Relaxed structures from a DFT study of Er on Ga's site in GaAl7N8 (Cm)

They can include metastable forms and reference structures, such as a clean host or a free molecule. Learned potentials proposed many of the starting structures, and made any amorphous part.

A periodic cell (Al28ErGa3N32), relaxed in DD-RSH-CAM:
64
Lattice="-5.0094 -6.2314 -5.3961 5.0094 -6.2314 5.3961 -5.0098 -6.2314 5.3975" pbc="T T T"
Al -4.993 -7.84 -2.658
N -4.367 -9.383 -1.811
Al -2.475 -9.36 -1.794
N -4.417 -6.231 -1.823
Al -2.511 -6.23 -1.804
Al -2.475 -3.101 -1.794
N -6.978 -12.462 0.004
Al -5.012 -12.462 0.009
Ga -5.014 -9.356 -0.01
N -1.893 -9.358 0.007
N -6.951 -9.328 -0.013
Al 0.02 -9.297 0.021
Al -4.99 -6.23 -0.015
N -1.957 -6.231 -0.004
Al 0.02 -3.163 0.021
N -1.893 -3.103 0.007
Al -7.472 -10.854 0.94
N -4.443 -10.927 0.943
Al -2.557 -10.892 0.915
N -4.386 -7.775 0.87
Al -2.498 -7.796 0.893
N 0.626 -7.781 0.915
Al -2.498 -4.665 0.893
N 0.626 -4.68 0.915
N 0.691 -10.694 1.027
N 0.692 -1.767 1.027
Al -4.992 -7.795 2.633
N -6.89 -14.021 2.732
Al -5.004 -14.019 2.723
N -1.895 -14.026 2.697
N -6.89 -10.903 2.732
Al -5.004 -10.905 2.723
N -1.895 -10.898 2.697
Al 0.016 -10.852 2.738
N -1.878 -7.813 2.68
Al 0.01 -7.792 2.686
Al 0.01 -4.668 2.686
N -1.878 -4.648 2.68
N -4.301 -6.23 3.335
Al -2.443 -6.231 3.529
N -4.415 -15.592 3.6
Al -2.509 -15.581 3.59
N -4.37 -12.462 3.56
Al -2.473 -12.462 3.593
N -4.415 -9.332 3.6
Al -2.509 -9.343 3.59
N 0.642 -9.309 3.585
N 0.546 -6.23 3.585
Al 2.442 -6.231 3.576
Ga -5.014 -12.462 5.387
N -1.885 -12.462 5.392
N -1.942 -9.364 5.383
Ga -0.005 -9.336 5.386
Er -4.945 -6.231 5.386
N 2.88 -6.23 5.393
Al -2.496 -14.007 6.292
Al -2.496 -10.917 6.292
N 0.623 -10.917 6.266
Al -2.463 -7.838 6.336
N 0.567 -7.766 6.339
Al 2.453 -7.8 6.311
Al 0.017 -10.898 8.029
N -1.893 -14.007 8.091
N -1.893 -10.917 8.091

A periodic cell (Al28ErGa3N32, charge -1, net moment 1 μB), relaxed in DD-RSH-CAM:
64
Lattice="-5.0094 -6.2314 -5.3961 5.0094 -6.2314 5.3961 -5.0098 -6.2314 5.3975" pbc="T T T"
Al -4.981 -7.834 -2.645
Al -7.515 -9.351 -1.819
N -4.368 -9.378 -1.79
Al -2.48 -9.358 -1.791
N -4.415 -6.231 -1.796
Al -2.512 -6.233 -1.798
Al -2.486 -3.1 -1.802
N -2.16 -12.444 -0.008
N -1.904 -9.351 0.01
N -6.957 -9.33 -0.027
Ga -5.019 -9.343 0.016
Al 0.013 -9.302 0.017
Al -5.002 -6.24 0.014
N -1.967 -6.238 0.001
N -1.947 -3.133 0.006
Al -7.482 -10.858 0.93
N -4.447 -10.934 0.927
Al -2.558 -10.891 0.911
N -4.412 -7.774 0.926
Al -2.523 -7.795 0.911
N 0.609 -7.77 0.889
Al -2.512 -4.676 0.896
N 0.606 -4.629 0.879
N 0.693 -10.688 1.021
N 0.744 -1.765 1.084
N -6.873 -14.021 2.743
Al -4.995 -14.022 2.719
N -1.889 -14.027 2.685
N -6.891 -10.91 2.726
Al -4.997 -10.929 2.704
N -1.871 -10.914 2.683
Al 0.028 -10.866 2.724
N -1.865 -7.814 2.681
Al 0.018 -7.792 2.667
N -1.861 -4.639 2.672
Al 0.02 -4.644 2.66
Al -5.027 -7.799 2.77
N -4.252 -6.18 3.308
N -4.354 -9.416 3.547
Al -2.422 -6.22 3.524
N -4.413 -15.586 3.593
N -4.366 -12.475 3.552
Al -2.47 -12.463 3.58
Al -2.487 -9.362 3.575
N 0.632 -9.313 3.573
N 0.544 -6.222 3.559
Al 2.444 -6.243 3.568
Al -5.022 -9.276 5.34
Er -4.951 -6.288 5.349
N -1.899 -12.456 5.382
Ga -5.021 -12.433 5.38
N -1.929 -9.358 5.376
Ga 0.003 -9.339 5.376
N -1.947 -6.23 5.395
Al 0.013 -6.229 5.385
Al -2.514 -14.008 6.269
Al -2.518 -10.9 6.277
N 0.608 -10.916 6.264
Al -2.442 -7.833 6.343
N 0.568 -7.765 6.331
Al 2.461 -7.802 6.285
Al 0.017 -10.889 8.025
N -1.949 -14.017 8.051
N -1.9 -10.913 8.083

A periodic cell (Al28ErGa3N32, charge -2, net moment 2 μB), relaxed in DD-RSH-CAM:
64
Lattice="-5.0094 -6.2314 -5.3961 5.0094 -6.2314 5.3961 -5.0098 -6.2314 5.3975" pbc="T T T"
Al -4.968 -7.818 -2.649
N -4.376 -9.374 -1.792
Al -2.488 -9.361 -1.788
Al -7.489 -9.333 -1.823
N -4.409 -6.23 -1.758
Al -2.509 -6.23 -1.779
Al -2.488 -3.1 -1.788
N -6.929 -12.462 0.005
N -6.942 -9.337 -0.025
Ga -5.01 -9.34 0.015
N -1.957 -9.321 0.022
N -1.976 -6.23 0.019
Ga -0.017 -6.231 -0.013
N -1.956 -3.139 0.022
Al -7.455 -10.865 0.948
N -4.445 -10.932 0.932
Al -2.55 -10.889 0.896
N -4.428 -7.775 0.935
Al -2.536 -7.785 0.926
N 0.589 -7.825 0.861
Al -2.536 -4.676 0.926
N 0.589 -4.636 0.861
N 0.75 -10.699 1.088
N 0.749 -1.761 1.088
Al 0.03 -7.818 2.65
Al 0.03 -4.643 2.65
Al -4.984 -14.001 2.713
N -1.863 -14.011 2.68
Al -4.984 -10.923 2.713
N -1.863 -10.913 2.68
Al 0.042 -10.874 2.747
N -1.846 -7.823 2.682
N -1.846 -4.637 2.682
N -6.869 -14.014 2.75
N -6.869 -10.91 2.75
Al -5.026 -7.806 2.77
N -4.198 -6.23 3.282
Al -2.392 -6.23 3.531
N 0.539 -6.23 3.541
N -4.347 -15.513 3.554
N -4.36 -12.462 3.555
Al -2.465 -12.462 3.577
N -4.347 -9.411 3.554
Al -2.48 -9.359 3.573
N 0.633 -9.319 3.604
Al 2.442 -6.23 3.565
Al -5.028 -15.664 5.348
Al -5.028 -9.26 5.348
Er -4.965 -6.23 5.304
N -1.912 -12.462 5.382
Al -0.004 -12.462 5.449
N -1.933 -9.355 5.372
Ga 0 -9.352 5.411
Al 0.035 -6.231 5.379
N 2.807 -6.23 5.39
Al -2.537 -14.027 6.261
Al -2.537 -10.897 6.261
N 0.582 -10.918 6.331
Al -2.445 -7.827 6.344
N 0.564 -7.76 6.329
Al 2.46 -7.803 6.292
N -1.959 -14.019 8.049
N -1.959 -10.904 8.049
Al -0.017 -10.886 8.166

A periodic cell (Al28ErGa3N32, charge +1, net moment 1 μB), relaxed in DD-RSH-CAM:
64
Lattice="-5.0094 -6.2314 -5.3961 5.0094 -6.2314 5.3961 -5.0098 -6.2314 5.3975" pbc="T T T"
Al -5.008 -7.85 -2.671
Al -7.517 -9.359 -1.815
N -4.373 -9.384 -1.827
Al -2.487 -9.37 -1.814
N -4.42 -6.241 -1.833
Al -2.507 -6.243 -1.807
Al -2.467 -3.106 -1.793
N -6.998 -12.459 0.005
Er -9.906 -12.382 0.039
N -1.906 -9.367 -0.002
N -6.942 -9.328 -0.019
Ga -4.998 -9.348 -0.022
Al -4.995 -6.245 -0.008
N -1.958 -6.243 -0.008
Al 0.009 -3.162 0.01
N -1.899 -3.113 0.003
Al -7.346 -10.852 0.943
N -4.456 -10.936 0.934
Al -2.571 -10.904 0.907
N -4.389 -7.778 0.881
Al -2.507 -7.797 0.897
N 0.63 -7.798 0.917
Al -2.5 -4.674 0.888
N 0.622 -4.679 0.911
N 0.667 -1.739 0.994
N 0.741 -10.553 1.104
Al -5.002 -7.805 2.648
N -6.894 -14.03 2.719
Al -5.005 -14.023 2.702
N -1.901 -14.037 2.692
N -6.88 -10.91 2.737
Al -4.989 -10.915 2.73
N -1.905 -10.91 2.691
N -1.882 -7.816 2.681
Al 0.005 -7.793 2.689
N -1.886 -4.662 2.678
Al 0.006 -4.678 2.683
Al -0.031 -10.866 2.833
N -4.327 -6.242 3.381
Al -2.455 -6.238 3.523
N -4.42 -15.604 3.591
N -4.375 -12.48 3.559
Al -2.483 -12.482 3.592
N -4.416 -9.344 3.597
Al -2.519 -9.344 3.589
N 0.645 -9.317 3.575
N 0.553 -6.238 3.583
Al 2.458 -6.237 3.575
Al -5.041 -15.455 5.352
Ga -5.02 -12.454 5.383
N -1.887 -12.468 5.385
N -1.942 -9.367 5.378
Ga -0.004 -9.343 5.397
Al 0.002 -6.242 5.392
N 2.932 -6.23 5.391
Al -2.485 -14.009 6.292
Al -2.499 -10.923 6.285
N 0.621 -10.931 6.265
Al -2.472 -7.849 6.329
N 0.578 -7.767 6.324
Al 2.471 -7.803 6.3
Al 0.003 -10.914 8.023
N -1.896 -14.017 8.088
N -1.897 -10.923 8.082

A periodic cell (Al28ErGa3N32, charge +2), relaxed in DD-RSH-CAM:
64
Lattice="-5.0094 -6.2314 -5.3961 5.0094 -6.2314 5.3961 -5.0098 -6.2314 5.3975" pbc="T T T"
Al -5.006 -7.801 -2.628
Al -7.51 -9.371 -1.826
Al -2.536 -9.28 -1.774
N -4.403 -6.231 -1.775
Al -2.492 -6.231 -1.79
Al -2.536 -3.182 -1.774
N -4.394 -9.309 -1.747
Er -9.336 -12.462 0.004
N -6.949 -12.463 0.048
N -6.918 -9.327 -0.044
Ga -4.983 -9.325 0.049
N -1.903 -9.306 0.001
Al -0.002 -9.301 0.015
N -2.006 -6.231 0.016
Ga -0.061 -6.231 -0.022
N -1.903 -3.156 0
Al -0.002 -3.161 0.014
Al -4.945 -12.462 0.109
N -4.319 -10.944 0.937
Al -2.415 -10.851 0.854
Al -2.528 -7.767 0.947
N 0.588 -7.781 0.864
Al -2.528 -4.695 0.947
N 0.589 -4.681 0.864
Al -7.404 -10.748 1.014
N -4.436 -7.728 1.039
N 0.724 -10.644 1.084
N 0.724 -1.818 1.084
Al 0.106 -7.913 2.644
Al 0.105 -4.55 2.644
Al -4.936 -14.017 2.739
N -1.891 -14.019 2.658
Al -4.936 -10.908 2.739
N -1.89 -10.906 2.658
Al -5.287 -7.873 2.708
N -1.827 -7.815 2.691
N -1.827 -4.647 2.691
N -6.826 -14.01 2.752
N -6.826 -10.914 2.752
Al 0.003 -10.892 2.769
Al 2.422 -6.231 3.379
N -4.422 -15.638 3.613
N -4.35 -12.463 3.573
Al -2.467 -12.462 3.571
N 0.615 -9.385 3.649
N -4.423 -9.287 3.613
Al -2.501 -9.322 3.57
Al -1.655 -6.231 3.57
N 0.41 -6.231 3.598
N 3.262 -6.231 5.058
N -1.9 -12.462 5.374
Al -0.003 -12.463 5.436
N -1.908 -9.366 5.352
Ga 0.026 -9.368 5.446
Al -2.56 -14.024 6.194
Al -2.56 -10.901 6.195
Al 2.594 -7.843 6.25
N 0.69 -7.75 6.333
N 0.573 -10.966 6.435
Al -2.395 -7.945 6.41
N -2.151 -14.141 7.994
N -2.151 -10.784 7.994
Al -0.277 -10.82 8.104
N -0.549 -12.463 9.121

A periodic cell (Al28ErGa3N32, charge -2), relaxed in DD-RSH-CAM:
64
Lattice="-5.0094 -6.2314 -5.3961 5.0094 -6.2314 5.3961 -5.0098 -6.2314 5.3975" pbc="T T T"
Al -5.004 -7.849 -2.643
Al -2.591 -6.231 -2.044
Al -7.497 -9.386 -1.769
N -4.37 -9.397 -1.787
Al -2.471 -9.377 -1.785
N -4.509 -6.231 -1.768
Al -2.471 -3.084 -1.785
N -2.001 -6.231 -0.079
N -2.039 -12.462 0.027
N -6.968 -9.39 0.032
Ga -5.042 -9.389 0.019
N -1.911 -9.354 0.006
Al -0.004 -9.259 0.005
Ga -0.049 -6.231 -0.044
Al -0.004 -3.202 0.005
N -1.91 -3.107 0.006
Er -9.795 -12.462 0.094
Al -2.514 -7.784 0.848
Al -2.514 -4.677 0.848
N -4.387 -10.941 0.945
Al -2.502 -10.895 0.932
N -4.403 -7.785 0.888
N 0.621 -7.752 0.895
N 0.621 -4.709 0.895
Al -7.546 -11.07 1.052
N 0.617 -10.572 1.052
N 0.617 -1.889 1.052
N -1.859 -7.816 2.629
N -1.859 -4.645 2.629
Al -4.963 -14.033 2.723
N -1.904 -14.042 2.737
Al -4.963 -10.891 2.723
N -1.904 -10.882 2.737
Al -4.982 -7.792 2.659
Al 0.031 -7.788 2.67
Al 0.031 -4.673 2.67
N -6.808 -14.107 2.786
N -6.809 -10.817 2.786
Al 0.005 -10.843 2.753
N -4.277 -6.231 3.353
Al -2.405 -6.23 3.473
N -4.382 -15.604 3.608
N -4.347 -12.462 3.555
Al -2.455 -12.462 3.622
N -4.382 -9.32 3.608
Al -2.488 -9.306 3.627
N 0.639 -9.296 3.61
N 0.628 -6.231 3.554
Al 2.511 -6.23 3.6
N -1.82 -6.23 5.226
N -1.9 -12.462 5.428
Al -0.003 -12.462 5.417
N -1.959 -9.302 5.428
Ga -0.033 -9.304 5.415
Al 0.052 -6.231 5.365
Al -2.5 -14.04 6.298
Al -2.5 -10.884 6.298
N 0.607 -10.908 6.284
N 0.623 -7.751 6.341
Al 2.508 -7.798 6.328
Al -2.537 -7.622 6.448
N -1.878 -14.001 8.099
N -1.878 -10.923 8.099
Al 0.028 -10.901 8.055
